Relaxed structures from a DFT study of these cases:
- an O vacancy with added H near the interface of amorphous SiO2 on amorphous InGaZnO4
- an O vacancy near the interface of amorphous SiO2 on amorphous InGaZnO4

They can include metastable forms and reference structures, such as a clean host or a free molecule. Learned potentials proposed many of the starting structures, and made any amorphous part.

A periodic cell (Ga20HIn20O149Si35Zn20, net moment 1 μB), relaxed in r2SCAN:
245
Lattice="11 0 0 0 11 0 0 0 26.3236" pbc="T T T"
O 4.76 10.321 0.025
O 7.615 9.991 0.161
Si 9.303 10.071 0.153
O 6.755 1.909 0.411
O 1.53 7.482 0.503
O 9.739 0.527 0.611
Zn 8.779 2.091 0.596
O 4.662 3.752 0.566
Zn 0.444 5.794 0.605
Ga 6.27 0.165 0.729
O 2.193 2.528 0.729
O 2.109 10.463 0.79
In 5.401 5.812 0.929
O 9.522 5.878 1.09
O 6.668 7.463 1.142
O 9.974 8.968 1.16
Ga 0.903 8.693 1.924
Zn 2.999 3.891 1.992
In 8.641 7.495 1.964
In 1.897 1.009 2.189
H 9.084 3.115 2.208
O 1.038 4.729 2.202
O 6.059 10.799 2.489
O 4.285 5.404 2.67
Zn 4.63 9.367 2.704
O 2.692 8.449 2.822
Ga 10.679 3.625 2.861
O 6.019 2.871 3.116
O 10.928 7.456 3.094
O 0.731 10.24 3.127
O 0.338 1.982 3.204
O 3.52 10.923 3.31
O 3.105 2.53 3.443
Zn 7.819 2.466 3.561
Zn 3.655 6.997 3.743
O 8.161 8.545 3.7
Ga 5.556 4.537 3.776
O 7.037 5.633 3.907
Zn 7.416 10.289 3.851
In 5.038 1.21 3.992
Zn 0.769 5.905 3.956
Ga 2.252 9.84 4.139
O 8.586 0.837 4.174
O 5.132 8.22 4.257
O 10.282 4.5 4.466
In 10.657 0.599 4.653
In 9.955 8.185 4.82
O 2.418 6.13 4.928
Zn 6.832 7.416 4.888
Ga 2.584 2.223 5.2
O 6.19 10.904 5.27
O 1.755 0.581 5.366
O 4.771 4.574 5.44
O 7.298 3.107 5.532
In 8.339 4.951 5.467
O 2.652 9.014 5.698
O 10.617 9.837 5.784
O 4.29 1.9 5.911
O 8.594 6.97 5.895
Zn 5.045 9.318 5.971
O 0.204 6.969 6.092
O 10.107 1.845 6.3
O 1.86 3.576 6.265
Zn 10.863 3.64 6.34
Ga 3.163 4.99 6.284
In 7.927 1.206 6.371
Ga 1.902 7.531 6.515
Ga 5.616 3.476 6.728
O 6.212 7.924 6.94
In 1.991 10.485 7.237
O 9.474 4.757 7.297
O 3.046 6.403 7.438
Ga 10.024 6.615 7.52
O 8.187 10.463 7.456
O 6.146 1.813 7.614
O 6.634 4.882 7.597
O 4.248 10.135 7.569
Ga 4.516 0.951 7.681
Zn 10.055 9.807 7.661
O 4.011 3.907 7.899
Ga 7.529 8.794 7.889
O 2.747 1.272 8.161
O 1.567 8.609 8.165
Zn 10.369 1.648 8.347
Zn 5.646 6.587 8.344
O 9.233 8.105 8.315
O 8.497 2.201 8.452
Ga 2.4 3.036 8.458
O 0.333 10.991 8.469
Ga 7.964 4.006 8.609
O 0.561 3.236 8.75
O 0.38 6.135 8.778
Ga 6.826 1.453 9.417
In 2.287 6.958 9.401
O 4.353 7.617 9.494
O 6.845 9.078 9.595
O 5.032 0.707 9.685
Ga 10.778 4.66 9.666
In 4.764 9.599 9.743
O 6.626 3.29 9.918
Zn 4.841 4.104 9.854
O 8.941 4.898 9.922
Zn 0.935 9.65 9.985
O 3.134 3.027 10.247
O 6.267 6.073 10.408
O 3.473 5.55 10.584
O 2.847 10.115 10.74
O 10.316 10.329 10.849
O 7.673 0.688 10.863
In 8.371 9.611 10.892
In 3.15 1.12 10.986
O 1.384 8.002 11.086
Ga 7.918 5.841 11.207
O 0.529 4.968 11.33
Ga 4.773 6.726 11.311
O 9.767 2.523 11.414
Zn 2.357 4.261 11.531
O 8.957 7.293 11.657
Ga 10.575 0.899 11.812
In 7.735 2.659 11.812
O 1.273 1.603 11.962
O 4.762 8.494 12.037
O 5.703 2.507 12.347
In 0.135 6.907 12.345
Zn 10.56 3.84 12.617
O 7.606 4.645 12.582
In 2.694 8.929 12.723
O 7.574 9.47 12.817
O 3.602 1.108 13.066
O 4.568 5.72 13.078
O 9.926 0.064 13.399
O 2.184 6.865 13.391
Si 5.109 1.536 13.54
O 2.454 4.167 13.462
Zn 8.506 7.891 13.545
Ga 5.756 9.197 13.519
O 5.931 0.132 13.652
Zn 7.911 0.208 13.683
O 10.233 5.504 13.65
O 10.399 8.396 13.686
O 1.367 10.164 13.754
In 5.957 4.223 13.896
Si 3.114 5.624 13.895
In 1.893 2.034 13.985
O 8.21 2.102 14.002
O 10.85 2.691 14.147
Si 10.83 9.892 14.134
O 6.64 7.754 14.396
O 4.078 9.216 14.506
O 5.107 2.533 14.786
Si 9.454 2.55 14.971
Si 9.75 5.455 15.192
O 8.649 6.652 15.414
O 9.074 4.029 15.532
O 6.351 5.301 15.54
O 3.417 5.647 15.486
Si 6.995 6.734 15.622
O 10.362 10.033 15.698
O 2.118 2.039 15.964
O 0.025 5.682 16.144
Si 4.05 9.699 16.071
O 9.708 1.553 16.215
O 5.375 10.601 16.271
O 2.739 10.531 16.493
O 7.893 10.759 16.478
Si 9.497 0.01 16.648
Si 3.589 5.121 17.013
O 6.643 7.415 17.043
Si 2.473 1.018 17.127
O 4.398 3.747 17.07
O 4.209 8.47 17.097
Si 6.507 0.189 17.239
O 6.318 1.789 17.392
O 2.091 4.953 17.634
Si 0.576 5.514 17.64
Si 4.967 2.53 17.935
Si 5.251 7.509 17.87
O 3.791 1.42 18.004
O 4.446 6.12 17.969
O 1.266 0.957 18.203
O 9.93 10.767 18.178
O 0.561 7.004 18.287
O 10.597 4.552 18.511
O 6.452 10.542 18.725
Si 10.926 0.718 19.039
O 10.077 2.074 19.301
O 5.724 8.082 19.323
O 5.361 3.088 19.416
O 2.598 8.109 19.612
Si 1.148 7.39 19.727
Si 10.35 3.581 19.778
Si 5.862 9.608 19.895
O 4.339 9.97 20.339
O 0.3 0.041 20.449
O 3.127 4.03 20.412
O 0.162 8.407 20.508
O 1.331 6.036 20.581
O 0.659 3.518 20.715
Si 4.706 3.857 20.658
O 9.125 4.12 20.722
O 5.28 5.363 20.866
Si 3.333 8.828 20.871
Si 1.786 4.584 21.092
O 6.731 9.767 21.242
Si 0.614 9.738 21.331
O 4.062 7.662 21.75
O 2.182 9.579 21.723
O 4.945 3.02 22.024
Si 5.038 6.414 22.07
Si 8.818 3.976 22.301
O 6.508 6.971 22.411
O 7.523 3.057 22.55
O 1.957 4.719 22.687
O 10.83 9.857 22.718
O 6.064 0.832 22.84
Si 6.749 10.365 22.766
O 8.925 8.068 22.885
Si 6.092 2.428 22.987
O 8.557 5.427 23.045
O 10.123 3.405 23.064
O 8.326 10.63 23.091
Si 7.87 6.909 23.231
O 4.41 5.577 23.34
Si 9.444 9.523 23.426
O 6.096 9.364 23.829
Si 2.952 5.077 23.892
O 5.773 2.856 24.523
Si 10.588 3.457 24.618
O 2.375 6.364 24.705
O 0.763 2.38 24.842
O 2.998 3.719 24.791
O 7.588 6.948 24.84
O 9.728 9.53 25.009
O 3.007 0.944 25.106
O 2.83 9.097 25.07
O 10.899 4.973 25.161
Si 2.281 2.392 25.436
O 9.194 3.178 25.447
In 8.713 5.307 25.625
In 6.175 8.468 25.647
Si 2.746 7.587 25.705
Si 3.154 10.494 25.879
Si 5.957 3.223 26.084
O 4.298 7.298 26.198
O 6.9 4.549 26.302

A periodic cell (Ga20HIn20O149Si35Zn20, charge +1), relaxed in r2SCAN:
245
Lattice="11 0 0 0 11 0 0 0 26.3236" pbc="T T T"
O 6.784 4.619 0.077
O 4.456 4.027 0.428
O 6.24 2.021 0.545
O 1.614 7.452 0.536
Zn 8.747 2.171 0.579
Ga 6.077 0.219 0.707
O 2.239 2.447 0.748
Zn 0.32 5.855 0.682
O 2 10.306 0.783
In 5.337 5.955 0.901
O 9.392 6.132 1.016
O 6.366 7.781 1.271
O 9.478 9.379 1.296
In 8.461 7.707 1.844
Zn 3.068 3.979 1.888
Ga 1.386 8.698 1.97
In 1.802 0.935 2.128
O 1.21 4.846 2.14
H 6.002 2.683 2.208
O 6.149 10.687 2.48
Zn 5.188 8.935 2.562
O 4.416 5.46 2.709
Zn 8.873 1.869 2.828
O 3.151 8.559 2.802
O 10.998 1.773 2.984
O 0.24 7.545 3.009
O 5.586 2.838 3.083
Ga 0.576 3.489 3.232
O 0.987 10.178 3.202
O 3.528 0.324 3.282
O 2.371 2.9 3.575
Ga 5.662 4.566 3.813
O 8.234 8.435 3.762
O 7.187 5.535 3.874
Zn 3.832 7.008 3.871
Zn 7.589 10.207 3.878
Zn 0.92 5.991 3.975
In 5.311 1.008 4.098
Ga 2.609 9.957 4.127
O 8.752 0.676 4.31
O 5.371 8.103 4.361
O 10.653 4.403 4.546
In 10.111 8.127 4.705
In 10.822 0.492 4.788
O 2.575 6.113 4.955
Zn 7.028 7.26 5.034
Ga 2.706 2.204 5.271
In 8.59 4.707 5.258
O 6.358 10.741 5.338
O 1.871 0.564 5.435
O 4.869 4.546 5.455
O 7.291 3.078 5.58
O 2.872 9.009 5.654
O 4.414 1.854 5.831
O 8.825 6.752 5.755
O 10.748 9.707 5.803
O 0.358 6.936 6.002
Zn 5.164 9.205 6.059
O 10.242 1.817 6.341
In 8.05 1.225 6.379
O 2.018 3.547 6.415
Ga 3.302 4.979 6.35
Ga 2.037 7.529 6.475
Zn 0.028 3.594 6.553
Ga 5.773 3.499 6.763
O 6.393 7.881 6.996
O 9.522 4.679 7.26
In 2.133 10.442 7.276
O 3.19 6.428 7.442
Ga 10.092 6.54 7.38
O 8.346 10.48 7.496
O 6.227 1.777 7.63
O 4.36 10.111 7.612
Ga 4.617 0.928 7.75
O 6.684 4.905 7.69
Zn 10.201 9.709 7.673
O 4.139 3.879 7.917
Ga 7.651 8.833 7.947
O 2.845 1.269 8.131
O 1.64 8.571 8.085
O 9.323 8.023 8.211
Zn 10.422 1.573 8.425
Ga 2.48 3.031 8.443
Zn 5.754 6.597 8.425
O 8.576 2.197 8.465
O 0.443 10.945 8.482
Ga 8.048 4.015 8.612
O 0.473 6.074 8.663
O 0.612 3.209 8.756
Ga 6.912 1.455 9.433
In 2.336 6.967 9.377
O 4.407 7.643 9.517
Ga 10.836 4.675 9.648
O 6.942 9.085 9.637
O 5.095 0.704 9.723
In 4.852 9.602 9.842
O 6.705 3.283 9.935
Zn 4.92 4.106 9.859
O 9.005 4.944 9.909
Zn 0.978 9.702 10.045
O 3.182 3.034 10.239
O 6.293 6.071 10.439
O 3.506 5.559 10.567
O 2.883 10.141 10.763
O 10.341 10.389 10.845
O 7.711 0.693 10.898
In 3.18 1.147 11.021
O 1.398 8.019 11.043
In 8.414 9.639 10.993
Ga 7.959 5.847 11.213
O 0.568 5.001 11.311
Ga 4.79 6.73 11.331
O 9.779 2.558 11.41
Zn 2.393 4.272 11.521
O 8.968 7.323 11.665
Ga 10.588 0.946 11.842
In 7.747 2.659 11.851
O 1.292 1.643 11.966
O 4.793 8.521 12.036
O 5.696 2.528 12.346
In 0.152 6.935 12.333
Zn 10.584 3.874 12.604
O 7.625 4.66 12.589
In 2.704 8.954 12.737
O 7.597 9.475 12.898
O 3.598 1.129 13.095
O 4.569 5.739 13.079
O 9.919 0.082 13.396
O 2.19 6.888 13.361
Si 5.111 1.555 13.546
O 2.453 4.187 13.454
O 5.928 0.147 13.629
O 10.237 5.532 13.632
Zn 8.514 7.875 13.584
Ga 5.755 9.211 13.55
O 10.413 8.415 13.672
O 1.362 10.192 13.743
Zn 7.904 0.208 13.793
In 5.964 4.241 13.9
Si 3.109 5.645 13.89
In 1.892 2.06 14.011
O 8.204 2.114 14.009
O 10.843 2.711 14.13
Si 10.827 9.913 14.131
O 6.593 7.748 14.41
O 4.047 9.226 14.495
O 5.115 2.552 14.79
Si 9.454 2.573 14.968
Si 9.742 5.476 15.172
O 8.627 6.67 15.381
O 9.066 4.053 15.513
O 3.386 5.678 15.482
O 6.343 5.298 15.557
Si 6.97 6.738 15.633
O 10.332 10.048 15.688
O 2.023 2.017 15.997
O 0.006 5.708 16.13
Si 4.01 9.711 16.064
O 9.702 1.572 16.208
O 5.327 10.636 16.212
O 7.852 10.803 16.409
O 2.691 10.52 16.505
Si 9.463 0.029 16.632
O 4.328 3.751 17.048
Si 3.543 5.14 17.01
O 6.634 7.411 17.06
O 4.209 8.486 17.084
Si 6.457 0.212 17.19
Si 2.404 0.998 17.159
O 6.265 1.808 17.362
O 2.046 4.979 17.632
Si 0.525 5.525 17.637
Si 4.909 2.536 17.91
Si 5.23 7.514 17.873
O 3.739 1.42 17.999
O 4.414 6.131 17.958
O 9.853 10.772 18.167
O 1.213 0.912 18.259
O 0.487 7.01 18.291
O 10.535 4.549 18.483
O 6.379 10.534 18.655
Si 10.838 0.708 19.062
O 9.99 2.075 19.29
O 5.68 8.093 19.329
O 5.316 3.099 19.385
O 2.521 8.144 19.596
Si 1.094 7.383 19.726
Si 10.27 3.587 19.756
Si 5.801 9.635 19.86
O 4.282 9.978 20.336
O 3.047 3.929 20.406
O 0.137 0.011 20.484
O 1.33 6.01 20.537
O 0.098 8.365 20.54
Si 4.635 3.843 20.624
O 0.581 3.496 20.68
O 9.08 4.168 20.729
O 5.124 5.38 20.81
Si 3.249 8.857 20.863
Si 1.719 4.543 21.058
O 6.705 9.878 21.17
Si 0.512 9.712 21.356
O 2.096 9.619 21.708
O 3.937 7.669 21.751
O 4.933 3.032 21.993
Si 4.895 6.402 22.037
Si 8.778 3.989 22.307
O 6.373 6.923 22.383
O 7.52 3.013 22.509
O 1.847 4.678 22.658
Si 6.669 10.39 22.719
O 8.78 7.985 22.808
O 10.735 9.761 22.761
O 6.023 0.866 22.91
Si 6.073 2.464 22.97
O 10.107 3.476 23.071
O 8.411 5.393 23.121
O 8.237 10.549 23.135
Si 7.708 6.876 23.233
O 4.288 5.538 23.304
Si 9.326 9.398 23.419
O 5.883 9.349 23.647
Si 2.85 4.999 23.858
O 5.754 3.002 24.482
Si 10.457 3.495 24.656
O 2.894 3.608 24.719
O 2.271 6.268 24.708
O 7.383 6.973 24.848
O 0.603 2.409 24.972
O 2.713 9.041 24.982
O 9.499 9.216 25.017
O 2.781 0.855 25.085
O 10.786 4.99 25.255
Si 2.151 2.34 25.434
O 8.99 3.258 25.369
In 5.995 8.587 25.496
In 8.599 5.347 25.621
Si 2.696 7.53 25.614
Si 3.013 10.415 25.826
Si 5.766 3.358 26.043
O 4.276 7.304 26.024
O 9.569 0.637 26.2
O 7.34 10.154 26.204
Si 9.043 10.158 26.274
O 4.603 10.307 26.312

A periodic cell (Ga20HIn20O149Si35Zn20, charge +3), relaxed in r2SCAN:
245
Lattice="11 0 0 0 11 0 0 0 26.3236" pbc="T T T"
O 4.455 7.369 0.106
O 7.578 10.043 0.129
O 4.79 4.163 0.367
O 7.201 4.397 0.482
Zn 0.575 5.95 0.506
O 6.491 1.907 0.62
O 1.661 7.609 0.609
Ga 6.171 0.105 0.726
O 2.731 2.429 0.694
O 2.11 10.428 0.771
O 6.995 7.491 1.041
O 9.71 6.089 1.068
O 10.048 9.364 1.131
In 5.735 5.921 1.247
H 10.273 2.024 1.591
Zn 3.248 4.169 1.604
O 1.482 4.91 1.87
In 8.905 7.721 1.934
Ga 0.994 8.958 1.852
In 1.944 1.099 2.079
O 10.966 2.162 2.258
Zn 7.34 2.236 2.454
O 5.894 10.749 2.503
O 4.377 5.468 2.773
Zn 4.475 9.481 2.883
O 8.591 1.006 3.029
Ga 0.576 3.809 2.989
O 2.638 8.683 2.986
O 5.658 2.879 3.112
O 10.879 7.855 3.133
O 0.702 10.565 3.09
O 3.404 0.227 3.465
O 2.035 2.756 3.605
O 8.027 8.615 3.607
Zn 7.547 10.456 3.632
Zn 3.537 7.016 3.733
O 7.028 5.615 3.762
Ga 5.582 4.51 3.981
O 10.468 4.74 4.092
Zn 0.577 6.341 4.148
In 10.345 0.878 4.236
In 5.122 1.192 4.216
Ga 2.1 10.123 4.273
O 5.032 8.23 4.386
Zn 6.812 7.383 4.807
In 9.713 8.477 4.876
O 2.3 6.214 4.957
In 8.578 4.779 5.141
O 6.644 0.229 5.184
Ga 2.322 2.205 5.351
O 1.341 0.628 5.47
O 4.603 4.621 5.527
O 9.721 2.364 5.581
O 7.023 3.405 5.565
O 9.651 10.389 5.571
O 8.583 6.855 5.674
O 2.466 9.187 5.791
O 4.016 1.76 5.886
O 0.085 7.338 6.032
Zn 4.702 8.98 6.171
In 7.866 1.506 6.334
Ga 2.989 5.069 6.33
O 1.745 3.595 6.468
Ga 1.756 7.711 6.653
Zn 10.735 3.402 6.88
Ga 5.58 3.742 6.881
O 6.204 7.981 6.994
O 9.401 4.856 7.214
Ga 9.83 6.74 7.357
In 1.851 10.662 7.396
O 2.863 6.512 7.462
O 6.017 1.988 7.56
O 4.191 10.166 7.573
Zn 9.732 10.292 7.576
Ga 4.48 0.979 7.72
O 6.54 5.029 7.848
O 9.133 8.409 7.921
O 7.752 10.869 7.877
O 3.936 4.038 7.977
Ga 7.369 9.025 7.958
O 2.724 1.338 8.284
O 8.62 2.348 8.277
O 1.504 8.788 8.293
O 0.084 0.298 8.396
Ga 2.382 3.122 8.541
Zn 5.735 6.687 8.532
Ga 7.929 4.064 8.63
O 0.231 6.364 8.68
O 0.494 3.36 8.823
Ga 6.916 1.269 9.224
Zn 10.202 1.748 9.35
In 2.264 7.008 9.46
O 4.332 7.629 9.512
O 5.075 0.657 9.639
Ga 10.736 4.904 9.621
O 6.837 8.911 9.727
O 6.703 3.142 9.887
Zn 4.933 4.068 9.928
O 8.91 4.951 9.925
In 4.759 9.587 9.861
Zn 0.889 9.603 10.076
O 3.174 3.055 10.31
O 3.362 5.605 10.645
O 6.179 5.931 10.555
O 7.721 0.606 10.752
O 2.83 10.129 10.781
O 10.324 10.353 10.871
In 3.161 1.135 11.03
In 8.368 9.565 11.016
O 1.365 7.983 11.15
O 9.783 2.346 11.261
O 0.476 4.987 11.307
Ga 7.886 5.785 11.289
Ga 4.707 6.669 11.418
Zn 2.314 4.263 11.574
O 8.915 7.256 11.708
In 7.676 2.482 11.773
Ga 10.64 0.814 12.02
O 1.283 1.621 11.985
O 4.753 8.466 12.052
O 5.648 2.444 12.335
In 0.175 6.859 12.449
Zn 10.458 3.808 12.523
O 7.694 4.476 12.577
In 2.701 8.917 12.78
O 7.587 9.431 12.934
O 3.556 1.063 13.118
O 4.571 5.642 13.117
O 2.211 6.836 13.423
O 2.416 4.148 13.502
O 9.873 10.959 13.483
O 5.894 0.073 13.63
Si 5.077 1.478 13.552
Zn 8.501 7.818 13.621
Ga 5.756 9.125 13.558
O 10.268 5.429 13.689
O 1.327 10.136 13.734
O 10.399 8.318 13.754
In 6.01 4.135 13.913
Si 3.121 5.584 13.945
Zn 7.849 0.112 13.971
O 8.181 2.032 13.98
O 10.779 2.593 14
In 1.895 2.063 14.05
Si 10.827 9.811 14.201
O 6.611 7.658 14.422
O 4.078 9.13 14.517
O 5.106 2.474 14.796
Si 9.44 2.489 14.933
Si 9.766 5.392 15.231
O 8.644 6.58 15.421
O 9.094 3.956 15.525
O 3.417 5.618 15.527
O 6.366 5.208 15.56
Si 6.987 6.65 15.655
O 10.395 9.954 15.764
O 1.935 1.935 16.041
Si 4.056 9.63 16.079
O 9.745 1.497 16.169
O 0.009 5.629 16.221
O 5.382 10.541 16.246
O 7.885 10.764 16.35
O 2.736 10.46 16.436
Si 9.499 10.971 16.639
Si 3.597 5.064 17.043
O 4.415 3.695 17.064
O 6.644 7.329 17.077
O 4.231 8.428 17.125
Si 6.511 0.143 17.205
Si 2.417 0.894 17.151
O 6.293 1.731 17.396
O 2.104 4.817 17.645
Si 0.596 5.396 17.699
Si 4.93 2.458 17.93
Si 5.255 7.457 17.909
O 3.749 1.355 17.971
O 4.427 6.079 17.999
O 9.815 10.713 18.185
O 1.287 0.646 18.287
O 0.628 6.846 18.427
O 10.616 4.407 18.543
O 6.53 10.469 18.678
Si 10.916 0.487 19.094
O 10.233 1.913 19.403
O 5.283 2.996 19.427
O 5.734 8.062 19.353
O 2.642 8.175 19.601
Si 10.445 3.437 19.814
Si 1.353 7.212 19.807
Si 5.9 9.602 19.881
O 4.392 10.022 20.331
O 1.888 5.855 20.503
O 0.127 10.685 20.474
Si 4.809 3.759 20.741
O 5.036 5.364 20.722
O 0.727 3.529 20.778
O 9.167 3.845 20.771
O 0.335 8.035 20.769
Si 3.368 8.894 20.865
O 3.239 3.549 21.024
O 6.77 9.835 21.238
Si 1.926 4.449 21.277
Si 0.628 9.494 21.429
O 4.101 7.735 21.749
O 2.214 9.612 21.748
O 5.649 3.161 22.005
Si 4.973 6.401 21.96
O 6.503 6.795 22.244
Si 9.042 3.777 22.361
O 8.841 7.821 22.74
O 10.836 9.584 22.836
Si 6.783 10.28 22.798
O 8.052 2.525 22.899
O 1.865 4.828 22.863
O 8.479 5.163 22.973
O 6.158 0.771 23.104
Si 6.402 2.36 23.134
O 10.427 3.393 23.102
Si 7.803 6.647 23.134
O 8.395 10.475 23.176
O 4.396 5.587 23.267
Si 9.403 9.183 23.407
O 6.133 9.205 23.777
Si 3.039 5.032 23.954
Zn 8.949 1.505 24.455
O 6.159 2.991 24.616
O 3.243 3.549 24.628
Si 10.757 3.628 24.69
O 7.471 6.669 24.738
O 2.93 0.814 24.986
O 2.589 6.171 25.039
O 9.443 8.939 25.006
O 0.901 2.572 25.107
O 10.921 5.171 25.129
O 2.895 8.981 25.059
Si 2.476 2.336 25.396
O 9.325 3.232 25.39
In 6.266 8.374 25.604
O 9.708 0.504 25.802
In 8.763 5.311 25.764
Si 3.151 10.412 25.813
Si 2.917 7.546 25.858
Si 6.099 3.333 26.205
Si 9.246 10.043 26.2
O 4.736 10.306 26.266

A periodic cell (Ga20HIn20O149Si35Zn20, charge +2, net moment 1 μB), relaxed in r2SCAN:
245
Lattice="11 0 0 0 11 0 0 0 26.3236" pbc="T T T"
O 6.831 4.631 0.049
O 9.444 0.552 0.22
O 6.452 1.978 0.401
O 4.525 3.951 0.464
O 1.605 7.471 0.52
Ga 5.992 0.178 0.745
O 2.322 2.461 0.71
Zn 0.328 5.883 0.721
O 1.998 10.343 0.752
In 5.328 5.956 0.919
O 9.399 6.114 1.026
O 6.335 7.808 1.254
O 9.33 9.305 1.36
Zn 3.057 3.997 1.901
In 8.354 7.53 1.992
Ga 1.422 8.659 2.009
Zn 9.647 0.482 2.136
In 1.982 0.958 2.139
O 1.202 4.82 2.125
H 6.162 2.74 2.266
O 6.168 10.698 2.491
Zn 5.185 8.932 2.61
O 0.063 1.722 2.728
O 4.373 5.45 2.707
O 3.16 8.557 2.821
O 0.256 7.514 3.025
O 5.617 2.851 3.058
Ga 0.534 3.431 3.163
O 0.993 10.187 3.154
O 3.608 0.277 3.326
O 2.345 2.84 3.551
Ga 5.639 4.587 3.817
O 7.194 5.522 3.838
O 8.215 8.372 3.845
O 8.921 0.472 3.858
Zn 3.826 7.013 3.91
Zn 0.893 5.927 4.011
Zn 7.575 10.141 3.954
In 5.372 1.047 4.146
Ga 2.587 9.964 4.157
O 5.377 8.108 4.409
O 10.626 4.314 4.501
In 10.114 8.082 4.739
In 10.788 0.477 4.811
O 2.566 6.088 4.958
Zn 7.021 7.214 5.124
Ga 2.692 2.199 5.279
In 8.575 4.629 5.252
O 1.843 0.558 5.409
O 6.454 10.808 5.39
O 4.853 4.545 5.455
O 7.246 3.01 5.574
O 2.858 8.99 5.663
O 4.404 1.862 5.836
O 8.823 6.672 5.773
O 10.812 9.666 5.801
O 0.348 6.865 6.005
Zn 5.157 9.185 6.106
O 10.122 1.774 6.304
O 1.976 3.532 6.406
Ga 3.28 4.965 6.37
In 7.987 1.204 6.48
Ga 2.014 7.505 6.479
Zn 10.993 3.523 6.579
Ga 5.734 3.478 6.769
O 6.394 7.868 7.03
O 9.492 4.609 7.263
In 2.113 10.415 7.276
O 3.187 6.426 7.448
Ga 10.073 6.469 7.389
O 8.405 10.416 7.455
O 4.348 10.105 7.622
O 6.183 1.772 7.685
O 6.656 4.879 7.686
Zn 10.248 9.614 7.676
Ga 4.581 0.917 7.8
O 4.094 3.863 7.912
Ga 7.666 8.811 7.983
O 2.806 1.257 8.101
O 1.592 8.544 8.07
O 9.32 7.964 8.221
Zn 5.73 6.585 8.446
Zn 10.363 1.512 8.498
O 8.536 2.167 8.505
Ga 2.436 3.01 8.453
O 0.426 10.923 8.481
Ga 8.015 4.002 8.631
O 0.472 6.011 8.651
O 0.562 3.158 8.753
In 2.309 6.957 9.382
Ga 6.842 1.472 9.508
O 4.377 7.65 9.53
O 6.941 9.14 9.65
Ga 10.813 4.638 9.665
O 5.043 0.704 9.763
Zn 4.876 4.105 9.866
O 8.984 4.946 9.908
In 4.839 9.595 9.895
O 6.668 3.304 9.96
Zn 0.954 9.725 10.084
O 3.142 3.024 10.237
O 6.293 6.113 10.434
O 3.507 5.549 10.569
O 2.856 10.149 10.792
O 10.319 10.453 10.847
O 7.672 0.721 10.952
O 1.372 8.024 11.031
In 8.402 9.678 11.03
In 3.151 1.154 11.069
Ga 7.951 5.87 11.215
O 0.557 5.007 11.314
Ga 4.781 6.738 11.338
O 9.766 2.587 11.42
Zn 2.378 4.276 11.531
O 8.958 7.347 11.668
Ga 10.577 0.983 11.884
In 7.739 2.69 11.891
O 1.279 1.683 12.001
O 4.79 8.542 12.04
In 0.133 6.953 12.331
O 5.679 2.556 12.366
Zn 10.577 3.898 12.622
O 7.607 4.694 12.599
In 2.696 8.967 12.755
O 7.593 9.5 12.931
O 3.585 1.152 13.13
O 4.562 5.767 13.082
O 9.905 0.102 13.419
O 2.18 6.911 13.356
O 2.449 4.215 13.466
O 5.92 0.173 13.644
Si 5.103 1.58 13.568
O 10.224 5.556 13.636
Zn 8.505 7.89 13.594
Ga 5.751 9.232 13.563
O 10.404 8.436 13.676
O 1.352 10.211 13.742
Zn 7.893 0.234 13.845
In 5.95 4.271 13.918
Si 3.103 5.675 13.894
In 1.891 2.104 14.044
O 8.2 2.148 14.04
O 10.837 2.734 14.143
Si 10.821 9.929 14.142
O 6.575 7.755 14.41
O 4.044 9.246 14.506
O 5.109 2.577 14.812
Si 9.455 2.606 14.994
Si 9.743 5.515 15.182
O 8.62 6.7 15.389
O 9.085 4.088 15.545
O 3.388 5.721 15.484
O 6.343 5.317 15.579
Si 6.963 6.762 15.642
O 10.344 10.065 15.703
O 2.015 2.066 16.029
O 0.016 5.781 16.121
Si 4.01 9.741 16.072
O 9.713 1.597 16.226
O 5.337 10.653 16.221
O 7.862 10.829 16.4
O 2.698 10.565 16.503
Si 9.474 0.052 16.638
O 4.325 3.789 17.044
Si 3.547 5.181 17.01
O 6.63 7.449 17.063
O 4.2 8.523 17.103
Si 6.47 0.242 17.184
Si 2.414 1.035 17.174
O 6.278 1.838 17.346
O 2.049 5.027 17.633
Si 0.534 5.586 17.625
Si 4.925 2.573 17.89
Si 5.229 7.552 17.879
O 3.757 1.456 18.005
O 4.417 6.165 17.967
O 9.858 10.799 18.177
O 1.232 0.932 18.283
O 0.504 7.062 18.303
O 10.533 4.605 18.453
O 6.407 10.575 18.659
Si 10.843 0.743 19.06
O 9.999 2.117 19.271
O 5.686 8.134 19.336
O 5.351 3.148 19.359
O 2.538 8.219 19.6
Si 10.28 3.633 19.715
Si 1.123 7.435 19.73
Si 5.832 9.675 19.86
O 3.069 3.953 20.381
O 4.326 10.035 20.368
O 0.123 0.06 20.498
O 1.384 6.064 20.543
O 0.592 3.553 20.64
Si 4.659 3.899 20.582
O 0.125 8.404 20.565
O 9.088 4.211 20.693
O 5.125 5.441 20.779
Si 3.268 8.925 20.869
Si 1.743 4.578 21.028
O 6.76 9.912 21.166
Si 0.532 9.766 21.355
O 2.115 9.693 21.713
O 3.941 7.726 21.758
O 4.986 3.102 21.96
Si 4.901 6.457 22.009
Si 8.816 4.039 22.269
O 6.385 6.974 22.352
O 7.59 3.023 22.522
O 1.873 4.673 22.636
Si 6.673 10.421 22.709
O 8.795 8.037 22.801
O 10.748 9.822 22.768
O 6.05 0.909 22.89
Si 6.111 2.507 22.919
O 10.166 3.552 23.023
O 8.426 5.436 23.085
Si 7.718 6.916 23.198
O 8.234 10.596 23.204
O 4.309 5.585 23.282
Si 9.343 9.44 23.405
O 5.869 9.39 23.626
Si 2.873 5.033 23.825
O 5.816 3.02 24.455
Si 10.54 3.594 24.598
O 2.946 3.65 24.704
O 2.256 6.29 24.665
O 7.399 7.02 24.815
O 2.767 0.875 25.02
O 0.638 2.475 24.959
O 2.7 9.051 24.952
O 9.548 9.275 25.021
O 10.795 5.077 25.225
O 9.072 3.317 25.309
Si 2.199 2.376 25.407
In 5.92 8.561 25.451
In 8.625 5.419 25.592
Si 2.674 7.54 25.589
Si 2.977 10.439 25.778
Zn 8.24 1.822 25.894
Si 5.815 3.385 26.014
O 4.251 7.283 26.002
O 7.285 10.187 26.121
Si 8.927 10.01 26.303
O 4.573 10.335 26.257
